Relaxed structures: I-42d CuGaS2(110) on P21/m HfS3(001)

1 cell of CuGaS2(110) on 2 of HfS3(001), with [1-1-1] along [1-10]; the film is strained by −2.6% and −4.3% in the plane and +2.8% along its normal. The learned potential PET-MAD placed the film on the substrate, for up to three pairs of terminations. DFT then relaxed up to 6 Å on each side of the interface, with the rest of the substrate held and the rest of the film rigid, and the same atoms of each slab alone.

The interface (12 Cu, 12 Ga, 12 Hf and 60 S atoms), relaxed in r2SCAN+rVV10:
96
Lattice="3.5909 5.0957 0 -3.5909 5.0957 0 0 0 61.44" pbc="T T F"
S 0.893 1.917 6.872
S -2.692 4.937 6.863
S 0.899 4.937 6.863
S 0.893 7.013 6.872
Hf -0.899 5.973 8.421
Hf 2.691 5.973 8.421
S -0.899 3.425 9.322
S -0.899 8.521 9.322
S -2.694 5.97 10.27
S 0.897 5.97 10.27
Hf 0.898 3.424 11.167
Hf 0.898 8.519 11.167
S -0.898 2.38 12.712
S -0.898 4.452 12.728
S 2.693 4.452 12.728
S -0.898 7.475 12.712
S 0.898 3.098 15.786
S -2.693 6.12 15.77
S 0.898 6.12 15.77
S 0.898 8.193 15.786
Hf -0.898 2.054 17.331
Hf -0.898 7.149 17.331
S -0.898 4.603 18.232
S 2.693 4.603 18.232
S 0.898 2.053 19.184
S 0.898 7.149 19.184
Hf -2.693 4.602 20.086
Hf 0.898 4.602 20.086
S -0.898 3.558 21.631
S -0.898 5.631 21.646
S 2.693 5.631 21.646
S -0.898 8.654 21.631
S 0.898 2.203 24.689
S -2.693 4.276 24.704
S 0.898 4.276 24.704
S 0.898 7.299 24.689
Hf -0.898 3.232 26.249
Hf -0.898 8.328 26.249
S -0.897 5.79 27.148
S 2.697 5.791 27.155
S 0.906 3.225 28.107
S 0.891 8.32 28.108
Hf -2.682 5.79 29.011
Hf 0.894 5.783 29.003
S -0.89 4.593 30.351
S 2.699 4.648 30.403
S -0.899 1.608 30.71
S -0.896 6.633 30.808
S 0.982 3.73 32.965
Cu -0.909 7.37 33.042
S 0.894 8.754 33.054
Ga -0.78 2.564 33.356
Cu 0.853 4.712 34.959
Ga -2.733 4.807 34.984
S -0.904 6.133 34.952
S 2.624 6.129 34.996
Cu -0.925 2.232 36.908
S 0.867 3.588 36.911
Ga -0.915 7.338 36.883
S 0.883 8.694 36.912
Cu -2.712 4.771 38.829
Ga 0.878 4.804 38.828
S -0.928 6.143 38.826
S 2.686 6.141 38.83
Ga -0.915 2.256 40.756
S 0.89 3.595 40.753
Cu -0.917 7.321 40.757
S 0.868 8.69 40.758
Ga -2.712 4.804 42.683
Cu 0.879 4.771 42.685
S -0.905 6.142 42.685
S 2.663 6.143 42.682
Cu -0.917 2.225 44.613
S 0.868 3.594 44.613
Ga -0.915 7.351 44.611
S 0.891 8.691 44.609
Cu -2.712 4.771 46.54
Ga 0.878 4.804 46.538
S -0.928 6.143 46.537
S 2.686 6.141 46.541
Ga -0.915 2.256 48.467
S 0.89 3.595 48.464
Cu -0.917 7.321 48.468
S 0.868 8.69 48.469
Ga -2.688 4.811 50.378
Cu 0.878 4.795 50.371
S -0.905 6.174 50.395
S 2.682 6.155 50.425
S 0.781 3.602 52.299
Ga -0.967 7.415 52.329
S 0.934 8.64 52.257
Cu -0.936 2.028 52.553
Cu -2.756 5.192 53.685
Ga 1.025 5.301 53.747
S -0.899 6.277 54.28
S 2.752 6.207 54.641

The strained slab of I-42d CuGaS2(110) alone (12 Cu, 12 Ga and 24 S atoms), relaxed in r2SCAN+rVV10:
48
Lattice="3.5909 5.0957 0 -3.5909 5.0957 0 0 0 35.84" pbc="T T F"
S 0.96 3.639 6.902
S 0.896 8.808 7.288
Ga -0.765 2.73 7.81
Cu -0.966 7.723 7.872
Cu 0.869 4.572 8.983
Ga -2.761 4.847 9.241
S -0.862 6.077 9.307
S 2.575 6.133 9.27
S 0.89 3.6 11.136
Cu -0.912 2.242 11.194
Ga -0.892 7.346 11.19
S 0.892 8.711 11.172
Cu -2.71 4.761 13.101
Ga 0.881 4.795 13.1
S -0.925 6.133 13.098
S 2.689 6.132 13.102
Ga -0.912 2.246 15.028
S 0.893 3.586 15.025
Cu -0.914 7.311 15.029
S 0.871 8.68 15.03
Ga -2.71 4.795 16.955
Cu 0.881 4.761 16.957
S -0.902 6.132 16.957
S 2.666 6.134 16.954
Cu -0.914 2.216 18.885
S 0.871 3.585 18.886
Ga -0.913 7.342 18.884
S 0.893 8.681 18.881
Cu -2.71 4.761 20.812
Ga 0.881 4.795 20.811
S -0.925 6.133 20.809
S 2.689 6.132 20.813
Ga -0.912 2.246 22.739
S 0.893 3.586 22.736
Cu -0.914 7.311 22.74
S 0.871 8.68 22.741
Cu 0.881 4.786 24.643
Ga -2.685 4.801 24.65
S 2.684 6.145 24.697
S -0.902 6.165 24.667
S 0.937 8.63 26.529
S 0.784 3.592 26.571
Ga -0.964 7.406 26.601
Cu -0.933 2.018 26.825
Cu -2.753 5.183 27.957
Ga 1.028 5.291 28.019
S -0.896 6.268 28.552
S 2.755 6.197 28.913
